Relaxed structures: R-3m RbSmS2(10-14) on Pn-3m Cu2O(110)

2 cells of RbSmS2(10-14) on 3 of Cu2O(110), with [1-210] along [001]; the film is strained by +2.5% and −0.1% in the plane and −0.1% along its normal. The learned potential PET-MAD placed the film on the substrate, for up to three pairs of terminations. DFT then relaxed up to 6 Å on each side of the interface, with the rest of the substrate held and the rest of the film rigid, and the same atoms of each slab alone.

The interface (96 Cu, 48 O, 12 Rb, 24 S and 12 Sm atoms), relaxed in r2SCAN+rVV10:
192
Lattice="4.2398 0 0 0 17.9879 0 0 0 53.76" pbc="T T F"
Cu 1.817 3.002 7.057
Cu 1.817 8.998 7.057
Cu 1.817 14.994 7.057
O 2.245 0.005 7.739
O 0.049 3.002 7.71
O 2.245 6.001 7.739
O 0.049 8.998 7.71
O 2.245 11.997 7.739
O 0.049 14.994 7.71
Cu 3.363 1.411 7.868
Cu 3.365 4.595 7.872
Cu 3.363 7.407 7.868
Cu 3.365 10.591 7.872
Cu 3.363 13.403 7.868
Cu 3.365 16.587 7.872
Cu 1.143 0.005 9.186
Cu 1.143 6.001 9.186
Cu 1.143 11.997 9.186
Cu 0.923 2.997 9.373
Cu 0.923 8.993 9.373
Cu 0.923 14.989 9.373
O 0.05 0.005 10.686
Cu 3.24 1.518 10.729
Cu 3.244 4.486 10.724
O 0.05 6.001 10.686
Cu 3.24 7.514 10.729
Cu 3.244 10.482 10.724
O 0.05 11.997 10.686
Cu 3.24 13.51 10.729
Cu 3.244 16.478 10.724
O 2.153 3.004 10.752
O 2.153 9 10.752
O 2.153 14.996 10.752
Cu 1.06 0 12.208
Cu 1.06 2.998 12.208
Cu 1.06 5.996 12.208
Cu 1.06 8.994 12.208
Cu 1.06 11.992 12.208
Cu 1.06 14.99 12.208
O 2.12 0 13.707
Cu 3.18 1.499 13.707
O 0 2.998 13.707
Cu 3.18 4.497 13.707
O 2.12 5.996 13.707
Cu 3.18 7.495 13.707
O 0 8.994 13.707
Cu 3.18 10.493 13.707
O 2.12 11.992 13.707
Cu 3.18 13.491 13.707
O 0 14.99 13.707
Cu 3.18 16.489 13.707
Cu 1.06 0 15.206
Cu 1.06 2.998 15.206
Cu 1.06 5.996 15.206
Cu 1.06 8.994 15.206
Cu 1.06 11.992 15.206
Cu 1.06 14.99 15.206
O 0 0 16.705
Cu 3.18 1.499 16.705
O 2.12 2.998 16.705
Cu 3.18 4.497 16.705
O 0 5.996 16.705
Cu 3.18 7.495 16.705
O 2.12 8.994 16.705
Cu 3.18 10.493 16.705
O 0 11.992 16.705
Cu 3.18 13.491 16.705
O 2.12 14.99 16.705
Cu 3.18 16.489 16.705
Cu 1.06 0 18.204
Cu 1.06 2.998 18.204
Cu 1.06 5.996 18.204
Cu 1.06 8.994 18.204
Cu 1.06 11.992 18.204
Cu 1.06 14.99 18.204
O 2.12 0 19.703
Cu 3.18 1.499 19.703
O 0 2.998 19.703
Cu 3.18 4.497 19.703
O 2.12 5.996 19.703
Cu 3.18 7.495 19.703
O 0 8.994 19.703
Cu 3.18 10.493 19.703
O 2.12 11.992 19.703
Cu 3.18 13.491 19.703
O 0 14.99 19.703
Cu 3.18 16.489 19.703
Cu 1.06 0 21.202
Cu 1.06 2.998 21.202
Cu 1.06 5.996 21.202
Cu 1.06 8.994 21.202
Cu 1.06 11.992 21.202
Cu 1.06 14.99 21.202
O 0 0 22.701
Cu 3.18 1.499 22.701
O 2.12 2.998 22.701
Cu 3.18 4.497 22.701
O 0 5.996 22.701
Cu 3.18 7.495 22.701
O 2.12 8.994 22.701
Cu 3.18 10.493 22.701
O 0 11.992 22.701
Cu 3.18 13.491 22.701
O 2.12 14.99 22.701
Cu 3.18 16.489 22.701
Cu 1.06 0 24.2
Cu 1.06 2.998 24.2
Cu 1.06 5.996 24.2
Cu 1.06 8.994 24.2
Cu 1.06 11.992 24.2
Cu 1.06 14.99 24.2
O 2.298 0.057 25.541
Cu 3.172 7.488 25.542
O 2.236 5.904 25.595
O 4.127 9.055 25.602
Cu 3.264 16.472 25.556
Cu 3.364 1.548 25.651
Cu 3.336 4.44 25.683
Cu 3.048 10.54 25.659
Cu 3.109 13.487 25.719
O 0.01 14.926 25.697
O 1.985 12.032 25.775
O 0.228 3.006 25.861
Cu 1.086 0.004 26.921
Cu 1.038 5.991 26.986
Cu 0.811 8.986 27.192
Cu 0.793 12.027 27.2
Cu 0.954 14.939 27.296
Cu 1.105 3.038 27.51
O 3.97 17.967 28.149
Cu 2.947 16.436 28.244
O 4.005 6.093 28.301
Cu 2.87 7.551 28.252
Cu 2.925 1.496 28.412
Cu 2.76 10.429 28.449
Cu 2.96 4.572 28.482
O 3.841 11.931 28.616
Cu 2.898 13.513 28.612
O 1.763 8.915 28.741
O 1.942 15.04 28.825
O 2.142 3.038 29.1
Cu 0.657 0.539 29.652
Cu 0.685 5.471 29.789
Cu 0.642 10.812 29.765
Sm 2.987 2.953 31.364
Rb 2.919 16.25 31.417
Rb 2.96 7.66 31.463
S 0.948 1.095 31.652
S 0.965 4.896 31.796
S 0.869 10.137 31.773
Sm 2.97 12.03 31.809
S 0.832 13.831 31.914
S 2.987 3.044 34.291
S 2.966 12.025 34.529
Sm 0.868 4.9 34.642
Rb 0.846 0.394 34.698
Sm 0.845 13.944 34.667
S 2.986 6.78 34.824
Rb 0.853 9.38 34.761
S 2.966 15.808 34.841
S 0.857 4.969 37.47
S 0.857 13.963 37.47
Rb 2.976 2.27 37.663
Sm 2.976 6.765 37.659
Rb 2.976 11.264 37.663
Sm 2.976 15.759 37.659
S 0.856 8.563 37.855
S 0.856 17.557 37.855
S 2.977 6.869 40.505
S 2.977 15.863 40.505
Rb 0.856 4.17 40.697
Sm 0.856 8.664 40.693
Rb 0.856 13.164 40.697
Sm 0.856 17.658 40.693
S 2.975 1.469 40.889
S 2.975 10.463 40.889
S 0.856 8.643 43.465
S 0.856 17.637 43.465
Sm 2.976 1.455 43.661
Rb 2.975 6.045 43.673
Sm 2.976 10.449 43.661
Rb 2.975 15.038 43.673
S 0.853 3.344 43.771
S 0.853 12.337 43.771
S 2.975 1.563 46.393
Sm 0.855 3.461 46.387
S 2.975 10.557 46.393
Sm 0.855 12.455 46.387
S 2.975 5.14 46.806
Rb 0.858 7.9 46.818
S 2.975 14.134 46.806
Rb 0.858 16.894 46.818

The strained slab of R-3m RbSmS2(10-14) alone (12 Rb, 24 S and 12 Sm atoms), relaxed in r2SCAN+rVV10:
48
Lattice="4.2398 0 0 0 17.9879 0 0 0 28.8" pbc="T T F"
S 0.851 1.105 6.7
Rb 2.972 7.418 6.659
S 0.851 10.099 6.7
Rb 2.97 16.412 6.658
Sm 2.971 2.849 7.081
S 0.851 4.786 7.064
Sm 2.971 11.844 7.081
S 0.851 13.78 7.064
S 2.971 2.97 9.757
S 2.971 11.964 9.757
Rb 0.852 0.322 9.882
Sm 0.851 4.911 9.854
Rb 0.851 9.316 9.882
Sm 0.851 13.905 9.854
S 2.971 6.756 10.04
S 2.971 15.75 10.04
S 0.852 4.919 12.698
S 0.852 13.913 12.698
Rb 2.97 2.22 12.89
Sm 2.97 6.714 12.886
Rb 2.97 11.213 12.89
Sm 2.97 15.708 12.886
S 0.85 8.513 13.082
S 0.85 17.507 13.082
S 2.971 6.818 15.732
S 2.971 15.812 15.732
Rb 0.85 4.119 15.924
Sm 0.85 8.614 15.92
Rb 0.85 13.113 15.924
Sm 0.85 17.608 15.92
S 2.97 1.418 16.116
S 2.97 10.412 16.116
S 0.851 8.593 18.693
S 0.851 17.587 18.693
Sm 2.97 1.405 18.888
Rb 2.97 5.994 18.9
Sm 2.97 10.399 18.888
Rb 2.97 14.988 18.9
S 0.847 3.293 18.998
S 0.847 12.287 18.998
S 2.969 1.513 21.62
Sm 0.85 3.411 21.614
S 2.969 10.507 21.62
Sm 0.85 12.405 21.614
S 2.969 5.09 22.033
Rb 0.852 7.849 22.045
S 2.969 14.084 22.033
Rb 0.852 16.843 22.045
